Relaxed structures from a DFT study of Mn at the (11-21)[1-100] symmetric tilt grain boundary in hcp Ru

They can include metastable forms and reference structures, such as a clean host or a free molecule. Learned potentials proposed many of the starting structures, and made any amorphous part.

A bicrystal and its third vector (MnRu159, net moment 2.3 μB), relaxed in r2SCAN:
160
Lattice="9.3673 0 0.0051 -4.6836 8.9433 -0.0031 0.0142 -0.0014 25.8806" pbc="T T T"
Ru 1.09 0.304 0.695
Ru 5.774 0.304 0.694
Ru -1.252 4.774 0.694
Ru 3.429 4.775 0.697
Ru 0.165 2.711 1.372
Ru 4.848 2.711 1.371
Ru -2.176 7.183 1.371
Ru 2.507 7.183 1.371
Ru 5.695 5.176 1.949
Ru 3.353 0.703 1.951
Ru 8.037 0.702 1.95
Ru 1.012 5.175 1.95
Ru 2.495 3.133 2.601
Ru 7.18 3.134 2.6
Ru 0.154 7.605 2.601
Ru 4.838 7.605 2.6
Ru 0.992 1.09 3.256
Ru 5.675 1.091 3.256
Ru -1.35 5.561 3.255
Ru 3.333 5.561 3.254
Ru 0.198 3.546 3.891
Ru 4.882 3.548 3.888
Ru -2.143 8.019 3.888
Ru 2.539 8.02 3.888
Ru 3.318 1.519 4.537
Ru 8.001 1.52 4.537
Ru 0.976 5.991 4.537
Ru 5.661 5.993 4.537
Ru 2.537 3.962 5.188
Ru 7.221 3.96 5.19
Ru 0.195 8.431 5.189
Ru 4.878 8.432 5.191
Ru 0.978 1.931 5.836
Ru 5.661 1.931 5.834
Ru -1.364 6.402 5.836
Ru 3.319 6.403 5.836
Ru 0.193 4.37 6.478
Ru 4.875 4.368 6.477
Ru -2.15 8.842 6.474
Ru 2.535 8.842 6.476
Ru 3.322 2.335 7.11
Ru 8.006 2.335 7.122
Ru 0.98 6.803 7.113
Ru 5.664 6.806 7.111
Ru 0.195 0.301 7.753
Ru 4.877 0.295 7.754
Ru -2.15 4.776 7.754
Ru 2.536 4.774 7.757
Ru 0.976 2.745 8.402
Ru 5.659 2.741 8.397
Ru -1.365 7.214 8.405
Ru 3.319 7.21 8.403
Ru 4.881 5.187 9.046
Ru 2.54 0.713 9.058
Ru 7.221 0.71 9.053
Ru 0.193 5.177 9.058
Ru -1.365 3.153 9.691
Ru 3.331 3.154 9.712
Ru -3.708 7.639 9.697
Ru 0.975 7.627 9.698
Ru 0.18 1.142 10.335
Ru 4.865 1.132 10.33
Ru -2.165 5.613 10.349
Ru 2.52 5.617 10.338
Ru 1.011 3.567 10.983
Ru 5.673 3.558 10.963
Ru -1.323 8.025 10.998
Ru 3.367 8.038 10.992
Ru 2.511 1.528 11.64
Ru 0.169 6.003 11.635
Ru 4.857 5.985 11.632
Ru 7.193 1.534 11.654
Mn -1.286 3.984 12.229
Ru 3.356 3.995 12.219
Ru -3.673 8.475 12.215
Ru 1.016 8.465 12.213
Ru 0.08 1.939 12.901
Ru 4.776 1.926 12.886
Ru -2.272 6.422 12.899
Ru 2.426 6.404 12.908
Ru 5.951 4.165 13.596
Ru -1.057 8.64 13.647
Ru 3.614 8.633 13.64
Ru 1.309 4.16 13.662
Ru 2.203 1.751 14.311
Ru 6.898 1.768 14.3
Ru -0.139 6.216 14.285
Ru 4.554 6.234 14.301
Ru -0.979 3.762 14.89
Ru 3.7 3.765 14.884
Ru -3.328 8.233 14.892
Ru 1.348 8.237 14.889
Ru -0.131 1.333 15.537
Ru 4.551 1.334 15.543
Ru -2.473 5.796 15.532
Ru 2.208 5.808 15.547
Ru 1.381 3.373 16.195
Ru 6.064 3.374 16.186
Ru -0.964 7.843 16.187
Ru 3.72 7.847 16.195
Ru 2.172 0.918 16.828
Ru 6.854 0.92 16.825
Ru -0.168 5.395 16.826
Ru 4.514 5.389 16.822
Ru -0.949 2.949 17.468
Ru 3.737 2.948 17.477
Ru -3.291 7.415 17.472
Ru 1.392 7.417 17.475
Ru -0.168 0.505 18.128
Ru 4.515 0.504 18.125
Ru -2.511 4.977 18.124
Ru 2.175 4.976 18.129
Ru 1.393 2.535 18.776
Ru 6.075 2.535 18.77
Ru -0.951 7.005 18.774
Ru 3.734 7.007 18.774
Ru 2.177 0.095 19.415
Ru 6.86 0.097 19.413
Ru -0.165 4.567 19.414
Ru 4.519 4.568 19.415
Ru 3.73 2.131 20.05
Ru -3.295 6.602 20.049
Ru -0.953 2.131 20.051
Ru 1.389 6.604 20.05
Ru 2.174 4.165 20.692
Ru 6.859 4.164 20.689
Ru -0.167 8.636 20.691
Ru 4.517 8.636 20.69
Ru 1.391 1.723 21.337
Ru 6.075 1.724 21.337
Ru -0.95 6.195 21.338
Ru 3.733 6.195 21.338
Ru -0.169 3.755 21.991
Ru 4.515 3.753 21.99
Ru -2.511 8.225 21.991
Ru 2.173 8.226 21.99
Ru 3.736 1.309 22.639
Ru 8.421 1.309 22.638
Ru 1.395 5.78 22.639
Ru 6.078 5.78 22.638
Ru 2.188 3.324 23.273
Ru 6.872 3.324 23.272
Ru -0.154 7.795 23.273
Ru 4.53 7.796 23.273
Ru 1.352 0.895 23.927
Ru 6.035 0.895 23.926
Ru -0.991 5.366 23.926
Ru 3.693 5.368 23.926
Ru -0.133 2.937 24.578
Ru 4.551 2.937 24.577
Ru -2.474 7.409 24.577
Ru 2.209 7.408 24.577
Ru 3.703 0.474 25.158
Ru 8.385 0.474 25.159
Ru 1.361 4.946 25.158
Ru 6.046 4.946 25.156
Ru 2.271 2.539 25.83
Ru 6.952 2.54 25.828
Ru -0.072 7.011 25.829
Ru 4.613 7.01 25.83

A bicrystal and its third vector (MnRu79, net moment 2.5 μB), relaxed in r2SCAN:
80
Lattice="7.0255 -4.4716 0.0086 2.3418 4.4716 0.0007 0.0256 -0.0094 25.8754" pbc="T T T"
Ru 1.084 0.306 0.7
Ru 5.771 0.306 0.697
Ru 7.189 -1.757 1.378
Ru 4.848 2.714 1.369
Ru 3.352 0.708 1.95
Ru 8.036 0.705 1.951
Ru 4.837 -1.334 2.601
Ru 2.495 3.137 2.602
Ru 0.989 1.094 3.257
Ru 5.673 1.095 3.259
Ru 2.539 -0.918 3.887
Ru 7.221 -0.92 3.899
Ru 5.658 -2.947 4.538
Ru 3.318 1.524 4.539
Ru 4.879 -0.509 5.19
Ru 2.535 3.966 5.191
Ru 8.003 -2.536 5.846
Ru 5.66 1.934 5.837
Ru 2.532 -0.098 6.477
Ru 7.218 -0.095 6.481
Ru 5.663 -2.134 7.123
Ru 3.322 2.339 7.109
Ru 0.195 0.306 7.757
Ru 4.872 0.303 7.754
Ru 3.318 -1.727 8.402
Ru 8.001 -1.726 8.415
Ru 2.541 0.72 9.053
Ru 7.218 0.708 9.06
Ru 5.662 -1.314 9.696
Ru 3.331 3.168 9.708
Ru 7.202 -3.324 10.346
Ru 4.859 1.134 10.344
Ru 3.333 -0.928 10.975
Ru 8.044 -0.904 10.997
Ru 2.525 1.515 11.631
Ru 4.86 -2.923 11.653
Ru 1.018 -0.462 12.214
Mn 5.763 -0.478 12.236
Ru 7.104 -2.531 12.926
Ru 4.753 1.95 12.897
Ru 3.648 -0.312 13.6
Ru 8.359 -0.328 13.675
Ru 4.578 -2.732 14.27
Ru 2.237 1.739 14.298
Ru 1.385 -0.727 14.881
Ru 6.065 -0.726 14.895
Ru 4.574 1.309 15.532
Ru 6.913 -3.153 15.551
Ru 3.75 -1.12 16.174
Ru 8.435 -1.118 16.201
Ru 2.199 0.897 16.819
Ru 6.883 0.904 16.82
Ru 6.101 -1.541 17.473
Ru 3.763 2.927 17.47
Ru 6.885 -3.985 18.133
Ru 4.539 0.486 18.118
Ru 3.759 -1.956 18.764
Ru 1.419 2.517 18.772
Ru 2.203 0.077 19.41
Ru 6.886 0.078 19.408
Ru 3.756 2.112 20.043
Ru 6.098 -2.358 20.054
Ru 4.542 -0.326 20.683
Ru 2.2 4.146 20.686
Ru 1.417 1.705 21.333
Ru 6.1 1.706 21.332
Ru 2.197 -0.737 21.985
Ru 6.881 -0.734 21.994
Ru 6.105 -3.18 22.633
Ru 3.761 1.291 22.634
Ru 4.555 -1.167 23.266
Ru 2.213 3.305 23.269
Ru 1.376 0.878 23.923
Ru 6.059 0.877 23.923
Ru 6.915 -1.554 24.58
Ru 4.573 2.918 24.571
Ru 3.727 0.455 25.151
Ru 8.41 0.456 25.153
Ru 4.626 -1.942 25.826
Ru 2.287 2.529 25.828
